Relaxed structures from a DFT study of N in place of O at the 180° domain wall on (010) in polar orthorhombic (Pca21) HfO2

They can include metastable forms and reference structures, such as a clean host or a free molecule. Learned potentials proposed many of the starting structures, and made any amorphous part.

The defect with the wall at one place (Hf56NO111, charge -1), relaxed in r2SCAN+rVV10:
168
Lattice="5.013 5.2835 0 -5.013 5.2835 0 0.0002 0.0002 35.412" pbc="T T T"
O -1.201 1.377 0.213
O -3.707 6.545 0.213
O 1.306 6.545 0.213
O -1.201 6.66 0.213
Hf 0.086 2.82 1.172
Hf -2.421 5.1 1.171
Hf 2.592 5.1 1.171
Hf 0.086 8.104 1.172
O -3.069 3.317 2.135
O 1.944 3.317 2.135
O -0.563 4.601 2.135
O -0.563 9.884 2.135
O -0.557 1.953 2.892
O -3.064 5.964 2.892
O 1.949 5.964 2.892
O -0.557 7.237 2.892
Hf 0.11 0.168 3.882
Hf 0.109 5.452 3.882
Hf -2.398 7.747 3.881
Hf 2.616 7.747 3.881
O -1.139 3.859 4.846
O -3.646 4.054 4.846
O 1.367 4.055 4.846
O -1.139 9.143 4.846
O -1.156 6.501 5.238
O 3.857 6.5 5.237
O -3.662 6.697 5.238
O 1.351 6.696 5.238
Hf 0.105 2.807 6.247
Hf -2.399 5.104 6.248
Hf 2.612 5.105 6.245
Hf 0.106 8.09 6.248
O -3.089 3.329 7.216
O 1.922 3.331 7.216
O -0.582 4.581 7.217
O -0.586 9.862 7.216
O -0.599 1.928 7.926
O -3.104 5.979 7.926
O 1.91 5.978 7.929
O -0.595 7.213 7.929
Hf 0.094 0.162 8.951
Hf 0.103 5.444 8.958
Hf -2.408 7.749 8.95
Hf 2.601 7.744 8.956
O -1.14 3.846 9.907
O -3.653 4.057 9.903
O 1.367 4.058 9.918
O -1.145 9.131 9.911
O 1.335 1.417 10.286
O -1.17 6.495 10.296
O 3.843 6.491 10.293
O 1.337 6.696 10.3
Hf 0.099 2.804 11.323
Hf -2.412 5.101 11.304
Hf 2.618 5.091 11.335
Hf 0.095 8.095 11.331
O -3.092 3.322 12.267
O 1.891 3.335 12.301
O -0.6 4.579 12.277
O -0.587 9.859 12.281
O -0.633 1.927 12.99
O -3.118 5.982 12.958
O 1.893 5.977 13.006
O -0.597 7.207 13.007
Hf 0.082 5.447 14.008
Hf 2.578 7.746 14.012
Hf 0.11 0.205 14.066
Hf -2.442 7.723 14.054
O -1.175 3.877 14.968
O -3.682 3.999 14.96
O 1.337 4.076 15
O -1.179 9.155 15.018
O -1.132 6.51 15.384
O 3.793 6.523 15.379
N -3.677 6.67 15.39
O 1.331 6.687 15.389
Hf 0.103 2.785 16.327
Hf -2.452 5.143 16.33
Hf 2.58 5.109 16.368
Hf 0.085 8.097 16.358
O -3.123 3.355 17.363
O 1.905 3.362 17.394
O -0.593 4.613 17.363
O -0.599 9.882 17.367
O -0.59 1.954 18.088
O -3.074 5.972 18.127
O 1.915 5.995 18.093
O -0.591 7.251 18.097
Hf 0.088 5.458 19.039
Hf 2.605 7.767 19.047
Hf 0.102 0.186 19.053
Hf -2.412 7.757 19.062
O -1.169 3.876 20.068
O -3.675 4.066 20.07
O 1.336 4.069 20.071
O -1.167 9.163 20.067
O -1.145 1.237 20.459
O -1.145 6.518 20.467
O -3.656 6.709 20.475
O 1.365 6.714 20.461
Hf 0.099 2.827 21.418
Hf -2.406 5.12 21.416
Hf 2.606 5.123 21.412
Hf 0.102 8.105 21.413
O -3.07 3.337 22.417
O 1.942 3.338 22.416
O -0.566 4.607 22.417
O -0.564 9.892 22.414
O -0.563 1.973 23.175
O -3.069 5.969 23.176
O 1.942 5.97 23.173
O -0.562 7.257 23.175
Hf 0.085 0.188 24.124
Hf 0.085 5.473 24.126
Hf -2.421 7.752 24.124
Hf 2.591 7.751 24.125
O -3.706 3.914 25.096
O 1.307 3.914 25.095
O -1.199 4.025 25.096
O 3.814 4.025 25.096
O -1.169 1.265 25.533
O -1.169 6.549 25.533
O -3.676 6.674 25.533
O 1.338 6.673 25.534
Hf 0.047 2.828 26.465
Hf -2.46 5.109 26.464
Hf 2.553 5.109 26.464
Hf 0.046 8.111 26.465
O -1.812 3.327 27.453
O -4.318 4.608 27.453
O 0.695 4.607 27.453
O -1.812 8.611 27.453
O 0.679 1.967 28.214
O -1.827 5.967 28.214
O 3.186 5.967 28.214
O 0.679 7.25 28.214
Hf 0.018 0.18 29.175
Hf 0.018 5.463 29.175
Hf -2.488 7.752 29.174
Hf 2.525 7.752 29.174
O 1.278 3.876 30.159
O -1.229 4.055 30.159
O 3.784 4.055 30.159
O 1.278 9.159 30.159
O -1.233 1.414 30.563
O -3.739 6.517 30.563
O 1.274 6.516 30.563
O -1.233 6.697 30.563
Hf 0.019 2.819 31.535
Hf -2.487 5.11 31.534
Hf 2.526 5.109 31.534
Hf 0.019 8.102 31.535
O -1.825 3.324 32.507
O -4.331 4.603 32.508
O 0.682 4.603 32.508
O -1.825 8.607 32.507
O 0.692 1.963 33.269
O -1.814 5.963 33.269
O 3.199 5.963 33.268
O 0.692 7.246 33.269
Hf 0.046 0.18 34.245
Hf 0.046 5.464 34.245
Hf -2.461 7.744 34.244
Hf 2.552 7.744 34.244
O -1.171 3.901 35.188
O -3.678 4.022 35.188
O 1.335 4.022 35.188
O -1.171 9.184 35.188
